Relaxed surfaces of HgO (Fm-3m)

Miller indices refer to the conventional cell with roughly a = 4.9 Å. A slab's termination, or an adsorbate's site, needn't be the most stable one. Unless it was free, the lattice is the bulk crystal's, which may come from another functional.

A (111) slab (12 Hg and 12 O atoms), relaxed in r2SCAN+rVV10 with the first 10 atoms held:
24
Lattice="3.4178 0 0 0 5.9198 0 0 0 30.8837" pbc="T T F"
O 0 0 12.651
O 1.709 2.96 12.651
Hg 1.709 0.987 14.047
Hg 0 3.947 14.047
O 0 1.973 15.442
O 1.709 4.933 15.442
Hg 0 0 16.837
Hg 1.709 2.96 16.837
O 1.709 0.987 18.232
O 0 3.947 18.232
O 0 0.543 7.231
Hg 1.709 1.701 8.052
Hg 0 4.765 8.303
O 0 2.895 9.119
O 1.709 0.221 10.012
Hg 0 1.605 11.075
Hg 1.709 4.557 11.305
Hg 0 2.349 19.579
Hg 1.709 5.301 19.809
O 0 0.766 20.872
O 1.709 4.011 21.765
Hg 1.709 2.142 22.58
Hg 0 5.206 22.831
O 1.709 0.444 23.653

A (111) slab (6 Hg and 6 O atoms), relaxed in r2SCAN+rVV10 with the first 4 atoms held:
12
Lattice="3.4178 0 0 -1.7089 2.9599 0 0 0 29.4884" pbc="T T F"
O 0 0 12.651
Hg 1.709 0.987 14.047
O 0 1.973 15.442
Hg 0 0 16.837
O 0 1.973 7.639
Hg 0 0 8.44
O 1.709 0.987 9.965
Hg 0 1.973 11.238
O 1.709 0.987 18.292
Hg 0 1.973 19.624
O 0 0 21.082
Hg 1.709 0.987 22.462

A (211) slab (30 Hg and 30 O atoms), relaxed in r2SCAN+rVV10 with the first 24 atoms held:
60
Lattice="6.8356 0 0 3.4178 8.3718 0 0 0 28.9394" pbc="T T F"
O 1.709 1.395 12.003
O 5.127 1.395 12.003
Hg 5.127 5.581 12.003
Hg 8.544 5.581 12.003
Hg 0 0 12.99
Hg 3.418 0 12.99
O 3.418 4.186 12.99
O 6.836 4.186 12.99
Hg 1.709 2.791 13.976
Hg 5.127 2.791 13.976
O 5.127 6.977 13.976
O 8.544 6.977 13.976
O 3.418 1.395 14.963
O 6.836 1.395 14.963
Hg 3.418 5.581 14.963
Hg 6.836 5.581 14.963
Hg 1.709 0 15.95
Hg 5.127 0 15.95
O 1.709 4.186 15.95
O 5.127 4.186 15.95
Hg 3.418 2.791 16.936
Hg 6.836 2.791 16.936
O 3.418 6.977 16.936
O 6.836 6.977 16.936
O 7.153 3.706 7.173
O 4.814 5.779 7.397
Hg 3.939 7.697 7.521
Hg 1.998 2.762 7.775
Hg 5.461 2.793 7.814
Hg 6.828 6.075 7.994
O 8.656 6.869 8.346
O 3.732 1.858 8.354
O 7.193 0.975 8.792
Hg 3.538 5.152 9.035
Hg 8.602 8.345 10.045
Hg 5.236 8.369 10.033
O 2.197 4.054 10.187
O 5.586 4.054 10.191
Hg 3.688 2.713 11.022
Hg 7.079 2.797 11.013
O 6.706 7.258 10.959
O 3.379 6.905 11.127
O 5.166 1.613 17.693
Hg 8.192 5.752 17.919
Hg 4.694 5.676 18.093
O 1.695 1.018 18.232
O 2.634 4.337 18.755
Hg 3.404 0.205 19.046
Hg 6.769 0.216 19.13
O 5.722 4.45 19.466
Hg 7.998 3.365 19.821
O 8.462 7.596 19.762
Hg 4.766 3.038 20.61
O 7.058 1.916 21.018
O 4.914 7.209 21.135
Hg 3.194 6.171 21.376
Hg 6.646 6.187 21.377
Hg 2.113 1.522 21.701
O 8.338 5.138 21.685
O 4.1 1.614 21.884

A (331) slab (28 Hg and 28 O atoms), relaxed in r2SCAN+rVV10 with the first 26 atoms held:
56
Lattice="6.8356 0 0 1.7089 7.4489 0 0 0 29.6643" pbc="T T F"
Hg 1.709 3.528 11.506
Hg 5.127 3.528 11.506
O 1.709 1.176 12.06
O 5.127 1.176 12.06
Hg 3.418 6.273 12.614
Hg 6.836 6.273 12.614
O 3.418 3.92 13.169
O 6.836 3.92 13.169
Hg 3.418 1.568 13.723
Hg 6.836 1.568 13.723
O 1.709 6.665 14.278
O 5.127 6.665 14.278
Hg 1.709 4.313 14.832
Hg 5.127 4.313 14.832
O 1.709 1.96 15.387
O 5.127 1.96 15.387
Hg 3.418 7.057 15.941
Hg 6.836 7.057 15.941
O 3.418 4.705 16.495
O 6.836 4.705 16.495
Hg 3.418 2.352 17.05
Hg 6.836 2.352 17.05
O 0 0 17.604
O 3.418 0 17.604
Hg 1.709 5.097 18.159
Hg 5.127 5.097 18.159
Hg 2.594 7.055 7.318
O 2.182 1.181 7.372
O 1.47 5.234 7.408
Hg 1.827 3.163 7.512
O 4.846 4.511 7.726
Hg 5.361 2.592 8.139
O 5.939 0.694 8.626
Hg 6.941 5.605 9.015
Hg 3.672 5.16 9.283
O 3.285 2.814 9.921
O 6.785 3.409 10.106
Hg 3.532 0.796 10.184
Hg 0.27 0.906 10.419
O 5.643 6.241 10.581
O 2.343 5.858 10.694
O 4.493 2.767 18.971
O 1.193 2.384 19.083
Hg 4.857 0.27 19.245
Hg 1.595 0.38 19.48
O 6.886 5.216 19.559
O 3.55 5.811 19.743
Hg 3.164 3.465 20.381
Hg 6.73 3.02 20.649
O 6.023 0.483 21.038
Hg 1.475 6.033 21.525
O 1.989 4.114 21.938
Hg 5.009 5.462 22.152
Hg 4.241 1.57 22.346
O 5.365 3.391 22.256
O 4.653 7.444 22.293

A (100) slab (6 Hg and 6 O atoms), relaxed in r2SCAN+rVV10:
12
Lattice="3.4178 0 0 0 3.4178 0 0 0 26.2237" pbc="T T F"
Hg 0 0 7.038
O 1.709 1.709 7.079
O 0 0 9.513
Hg 1.709 1.709 9.474
Hg 0 0 11.904
O 1.709 1.709 11.906
O 0 0 14.317
Hg 1.709 1.709 14.32
Hg 0 0 16.749
O 1.709 1.709 16.711
O 0 0 19.144
Hg 1.709 1.709 19.186
